Relaxed crystal structures

BAsF6 (P63/mmc), relaxed in r2SCAN+rVV10:
{"group": "P6_3/mmc", "cell": {"a": 7.544, "c": 4.897}, "sites": [["B", "2c", "1/3", "2/3", 0.25], ["As", "2b", 0, 0, 0.25], ["F", "6h", 0.4337, 0.8674, 0.25], ["F", "6h", 0.8659, 0.7318, 0.25]]}

BAsF6 (R3), relaxed in r2SCAN+rVV10:
{"group": "R3", "cell": {"a": 7.18, "c": 7.463}, "sites": [["As", "3a", 0, 0, 0.113], ["B", "3a", 0, 0, 0.6308], ["F", "9b", 0.7738, 0.9366, -0.0143], ["F", "9b", 0.842, 0.7997, 0.6292]]}

BAsF6 (P1), relaxed in r2SCAN+rVV10:
{"group": "P1", "cell": {"a": 5.416, "b": 4.651, "c": 4.538, "alpha": 73.47, "beta": 87.54, "gamma": 103.45}, "sites": [["As", "1a", 0, 0, 0], ["B", "1a", 0.4698, 0.4976, 0.1307], ["F", "1a", 0.9151, 0.3332, 0.8242], ["F", "1a", 0.1128, 0.9521, 0.6642], ["F", "1a", 0.3698, 0.2724, 0.9672], ["F", "1a", 0.6249, 0.7642, 0.8958], ["F", "1a", 0.2666, 0.5756, 0.2494], ["F", "1a", 0.6166, 0.3772, 0.3418]]}

BAsF6 (P-1), relaxed in r2SCAN+rVV10:
{"group": "P-1", "cell": {"a": 4.243, "b": 4.372, "c": 12.954, "alpha": 87.08, "beta": 84.46, "gamma": 76.33}, "sites": [["As", "2i", 0.9163, 0.9361, 0.1437], ["B", "2i", 0.3425, 0.0791, 0.3831], ["F", "2i", 0.2484, 0.8099, 0.0526], ["F", "2i", 0.9869, 0.3145, 0.1438], ["F", "2i", 1.1475, 0.8102, 0.2484], ["F", "2i", 0.5112, 0.2094, 0.3095], ["F", "2i", 0.4775, 0.8015, 0.423], ["F", "2i", 0.0522, 0.234, 0.4181]]}

BAsF6 (P-1), relaxed in r2SCAN+rVV10:
{"group": "P-1", "cell": {"a": 5.223, "b": 4.887, "c": 8.575, "alpha": 78.88, "beta": 94.82, "gamma": 104.88}, "sites": [["As", "2i", 0.7817, 0.7979, 0.744], ["B", "2i", 0.2694, 0.3041, 0.8187], ["F", "2i", 0.6809, 0.0847, 0.635], ["F", "2i", 0.8676, 0.6835, 0.5855], ["F", "2i", 0.1802, 0.063, 0.7364], ["F", "2i", 0.3831, 0.549, 0.7008], ["F", "2i", 1.0524, 0.3492, 0.8804], ["F", "2i", 0.4623, 0.253, 0.9296]]}

BAsF6 (P1), relaxed in r2SCAN+rVV10:
{"group": "P1", "cell": {"a": 4.264, "b": 4.534, "c": 6.868, "alpha": 105.83, "beta": 89.83, "gamma": 61.34}, "sites": [["As", "1a", 0, 0, 0], ["B", "1a", 0.4226, 0.2248, 0.5188], ["F", "1a", 0.3776, 0.7086, 0.8103], ["F", "1a", 0.065, 0.3583, 0.0216], ["F", "1a", 0.2493, 0.8852, 0.1924], ["F", "1a", 0.4699, 0.3715, 0.3883], ["F", "1a", 0.7056, -0.0257, 0.5647], ["F", "1a", 1.0959, 0.3172, 0.5978]]}

BAsF6 (P21), relaxed in r2SCAN+rVV10:
{"group": "P2_1", "cell": {"a": 6.884, "b": 5.311, "c": 6.796, "beta": 88.07}, "sites": [["As", "2a", 0.2554, 0, 0.9558], ["B", "2a", 0.174, 0.3267, 0.4194], ["F", "2a", 0.0618, 0.2106, 0.9428], ["F", "2a", 0.4268, 0.2411, 0.9442], ["F", "2a", 0.2465, 1.0002, 0.2128], ["F", "2a", 0.2588, 0.4897, 0.2998], ["F", "2a", 0.2718, 1.2289, 0.5646], ["F", "2a", -0.0145, 0.2818, 0.4099]]}

BAsF6 (P-1), relaxed in r2SCAN+rVV10:
{"group": "P-1", "cell": {"a": 9.699, "b": 4.455, "c": 7.445, "alpha": 69.83, "beta": 49.84, "gamma": 78.45}, "sites": [["As", "2i", 0.864, 0.5453, 0.3789], ["B", "2i", 0.6728, -0.047, 0.0652], ["F", "2i", 0.2102, 0.9596, -0.0765], ["F", "2i", 0.8464, -0.0844, 0.4219], ["F", "2i", 0.8281, 0.3372, 0.6533], ["F", "2i", 0.3591, 0.4784, 0.4946], ["F", "2i", 0.712, 0.7079, -0.0185], ["F", "2i", 0.5209, 1.0995, 0.1472]]}

BAsF6 (P-1), relaxed in r2SCAN+rVV10:
{"group": "P-1", "cell": {"a": 9.79, "b": 4.423, "c": 8.481, "alpha": 77.8, "beta": 40.12, "gamma": 85.94}, "sites": [["As", "2i", 0.7571, 0.5055, 0.3939], ["B", "2i", 0.7279, 0.096, -0.048], ["F", "2i", 0.178, 0.811, 0.0052], ["F", "2i", 1.1824, 0.0982, 0.1936], ["F", "2i", 0.8277, 0.4401, 0.5305], ["F", "2i", 0.2839, 0.1107, 0.5755], ["F", "2i", 0.5561, 0.21, 0.0485], ["F", "2i", 0.5154, 0.6392, 0.3213]]}

BAsF6 (P21), relaxed in r2SCAN+rVV10:
{"group": "P2_1", "cell": {"a": 4.213, "b": 7.884, "c": 7.223, "beta": 106.55}, "sites": [["As", "2a", 0.0102, 0, -0.0413], ["B", "2a", 0.7629, 0.9377, 0.4044], ["F", "2a", 0.1907, 0.948, 0.7786], ["F", "2a", 0.2625, 0.1766, 0.0374], ["F", "2a", 0.2835, 0.8695, 0.1278], ["F", "2a", 0.8641, 0.058, 0.3069], ["F", "2a", 0.8656, 0.7816, 0.3968], ["F", "2a", 0.5691, 0.9776, 0.5117]]}

BAsF6 (P212121), relaxed in r2SCAN+rVV10:
{"group": "P2_12_12_1", "cell": {"a": 9.273, "b": 5.373, "c": 9.625}, "sites": [["As", "4a", 0.2187, 0.2073, 0.3096], ["B", "4a", 0.037, 0.24, 0.9829], ["F", "4a", 0.2274, -0.08, 0.2301], ["F", "4a", 0.0912, 0.1151, 0.4318], ["F", "4a", 0.1358, -0.1449, 0.9188], ["F", "4a", 0.9648, 0.2528, 0.8654], ["F", "4a", -0.0197, 0.1331, 0.0936], ["F", "4a", 0.1655, 0.3442, -0.0073]]}

BAsF6 (P21), relaxed in r2SCAN+rVV10:
{"group": "P2_1", "cell": {"a": 4.299, "b": 13.129, "c": 4.442, "beta": 62.47}, "sites": [["As", "2a", 0.5092, 0, 0.9826], ["B", "2a", 0.0964, 0.2487, 0.9027], ["F", "2a", 0.8133, 0.903, 0.7948], ["F", "2a", 0.5729, 0.0008, 0.3444], ["F", "2a", 0.8235, 0.0935, 0.7798], ["F", "2a", 0.0854, 0.1942, 0.1565], ["F", "2a", 0.3863, 0.2518, 0.6146], ["F", "2a", 0.8188, 0.2998, 0.9351]]}

BAsF6 (P21/c), relaxed in r2SCAN+rVV10:
{"group": "P2_1/c", "cell": {"a": 6.678, "b": 8.113, "c": 8.929, "beta": 114.68}, "sites": [["B", "4e", 0.0506, 0.0184, 0.2993], ["As", "4e", 0.4615, 0.6953, 0.6299], ["F", "4e", 0.0229, 0.5367, 0.3611], ["F", "4e", 0.0254, 0.1368, 0.3902], ["F", "4e", 0.1546, 0.6189, 0.8689], ["F", "4e", 0.2907, 0.1088, 0.7351], ["F", "4e", 0.4266, 0.1069, 0.3397], ["F", "4e", 0.4841, 0.163, 0.043]]}

BAsF6 (P21/c), relaxed in r2SCAN:
{"group": "P2_1/c", "cell": {"a": 6.879, "b": 8.398, "c": 9.133, "beta": 115.67}, "sites": [["B", "4e", 0.0459, 0.0165, 0.2975], ["As", "4e", 0.4654, 0.6992, 0.632], ["F", "4e", 0.0307, 0.5322, 0.3609], ["F", "4e", 0.0214, 0.1311, 0.3857], ["F", "4e", 0.1518, 0.6143, 0.8678], ["F", "4e", 0.2964, 0.1076, 0.7363], ["F", "4e", 0.4172, 0.1125, 0.3341], ["F", "4e", 0.4889, 0.166, 0.0388]]}
